Relaxed structures: P3121 Te(10-10) on R3m InGaZnO4(11-20)

6 cells of Te(10-10) on 3 of InGaZnO4(11-20), with [0001] along [4-40-1]; the film is strained by −3.5% and −4.2% in the plane and +5.9% along its normal. The learned potential PET-MAD placed the film on the substrate, for up to three pairs of terminations. DFT then relaxed up to 6 Å on each side of the interface, with the rest of the substrate held and the rest of the film rigid, and the same atoms of each slab alone.

The strained slab of P3121 Te(10-10) alone (Te108), relaxed in r2SCAN+rVV10:
108
Lattice="7.6439 8.5737 0 -9.5549 8.5737 0 0 0 36" pbc="T T F"
Te -0.324 2.856 6.624
Te -3.509 5.714 6.624
Te 3.497 7.142 6.625
Te -6.694 8.572 6.624
Te 0.312 10 6.625
Te -2.872 12.858 6.625
Te 3.49 4.497 7.636
Te 0.305 7.355 7.636
Te 7.313 8.786 7.637
Te -2.88 10.213 7.636
Te 4.128 11.643 7.637
Te 0.943 14.501 7.637
Te 0.858 4.254 8.712
Te -2.327 7.112 8.712
Te 4.68 8.542 8.712
Te -5.512 9.97 8.712
Te 1.495 11.399 8.712
Te -1.69 14.257 8.712
Te 1.012 1.278 10.793
Te -2.173 4.136 10.793
Te 4.834 5.565 10.792
Te -5.358 6.994 10.793
Te 1.649 8.423 10.792
Te -1.535 11.281 10.792
Te 1.624 5.771 11.855
Te -1.561 8.629 11.855
Te 5.446 10.058 11.855
Te -4.746 11.487 11.855
Te 2.261 12.916 11.855
Te -0.924 15.774 11.855
Te 2.203 2.671 12.922
Te -0.982 5.529 12.922
Te 6.025 6.958 12.922
Te -4.167 8.387 12.922
Te 2.84 9.816 12.922
Te -0.345 12.674 12.922
Te -0.655 2.687 14.893
Te -3.84 5.545 14.893
Te 3.167 6.974 14.893
Te -7.025 8.402 14.893
Te -0.018 9.832 14.893
Te -3.203 12.689 14.893
Te 3.217 4.342 15.951
Te 0.032 7.2 15.951
Te 7.039 8.629 15.951
Te -3.153 10.058 15.951
Te 3.854 11.487 15.951
Te 0.669 14.345 15.951
Te 0.611 4.1 17.019
Te -2.574 6.958 17.019
Te 4.433 8.387 17.019
Te -5.759 9.816 17.019
Te 1.248 11.245 17.019
Te -1.937 14.103 17.019
Te 0.937 1.258 18.989
Te -2.248 4.116 18.989
Te 4.759 5.545 18.989
Te -5.433 6.974 18.989
Te 1.574 8.402 18.989
Te -1.611 11.26 18.989
Te 1.624 5.771 20.048
Te -1.561 8.629 20.048
Te 5.446 10.058 20.048
Te -4.746 11.487 20.048
Te 2.261 12.916 20.048
Te -0.924 15.774 20.048
Te 2.203 2.671 21.116
Te -0.982 5.529 21.116
Te 6.025 6.958 21.116
Te -4.167 8.387 21.116
Te 2.84 9.816 21.116
Te -0.345 12.674 21.116
Te -0.655 2.687 23.086
Te -3.84 5.545 23.086
Te 3.167 6.974 23.086
Te -7.025 8.402 23.086
Te -0.018 9.832 23.086
Te -3.203 12.689 23.086
Te 3.217 4.342 24.145
Te 0.032 7.2 24.145
Te 7.039 8.629 24.145
Te -3.153 10.058 24.145
Te 3.854 11.487 24.145
Te 0.669 14.345 24.145
Te 0.584 4.051 25.221
Te -2.601 6.909 25.221
Te 4.406 8.338 25.221
Te -5.786 9.766 25.221
Te 1.221 11.195 25.221
Te -1.964 14.053 25.221
Te 0.743 1.012 27.307
Te -2.442 3.87 27.307
Te 4.565 5.299 27.307
Te -5.627 6.728 27.307
Te 1.38 8.157 27.307
Te -1.805 11.015 27.307
Te 1.415 5.516 28.441
Te -1.77 8.374 28.441
Te 5.237 9.803 28.441
Te -4.955 11.232 28.441
Te 2.052 12.661 28.441
Te -1.133 15.519 28.441
Te 1.975 2.358 29.435
Te -1.21 5.216 29.435
Te 5.797 6.645 29.435
Te -4.394 8.074 29.435
Te 2.612 9.503 29.435
Te -0.573 12.361 29.435
